Relaxed point defects in ZrSi (Cmcm)

Each is one defect in a periodic cell, named by the atoms that it adds and removes. Nearby atoms may have rearranged, and its site needn't be the most stable one. Unless it was free, the lattice is the bulk crystal's, which may come from another functional.

Ag in place of one Zr atom (AgSi24Zr23), relaxed in r2SCAN:
48
Lattice="0 -9.9453 0 5.6521 4.9726 -7.5214 5.6521 -4.9726 7.5214" pbc="T T T"
Ag 5.658 -3.29 -6.577
Si 5.657 -0.707 -6.58
Zr 5.657 -6.395 -4.709
Si 3.78 -4.198 -4.713
Si 7.534 -4.199 -4.713
Zr 3.766 -1.439 -4.697
Zr 7.549 -1.439 -4.697
Si 5.657 0.79 -4.705
Si 3.762 -5.746 -2.826
Si 7.553 -5.746 -2.826
Zr 5.657 -3.539 -2.839
Si 5.657 -0.787 -2.832
Zr 3.779 1.436 -2.83
Zr 7.536 1.436 -2.83
Si 5.657 -9.181 -0.951
Zr 5.658 -6.414 -0.956
Si 1.882 -9.171 -0.925
Si 9.433 -9.171 -0.924
Zr 1.897 -6.412 -0.94
Zr 9.418 -6.412 -0.94
Si 3.773 -4.212 -0.937
Si 7.542 -4.212 -0.937
Zr 3.779 -1.45 -0.932
Zr 7.535 -1.451 -0.932
Zr 3.802 -8.502 0.942
Zr 7.513 -8.502 0.942
Si 3.778 -5.765 0.942
Si 7.537 -5.765 0.942
Zr 1.897 -3.531 0.942
Zr 5.657 -3.534 0.942
Zr 9.418 -3.531 0.942
Si 1.903 -0.795 0.942
Si 5.657 -0.773 0.942
Si 9.411 -0.795 0.942
Zr 3.779 -11.395 2.816
Zr 7.535 -11.396 2.816
Si 5.657 -9.182 2.835
Zr 5.657 -6.414 2.84
Si 3.772 -4.212 2.821
Si 7.542 -4.212 2.821
Si 5.657 -10.732 4.716
Zr 3.779 -8.51 4.714
Zr 7.536 -8.51 4.714
Si 3.761 -5.746 4.71
Si 7.553 -5.746 4.71
Zr 5.657 -3.539 4.723
Si 5.657 -9.155 6.589
Zr 5.657 -6.395 6.593
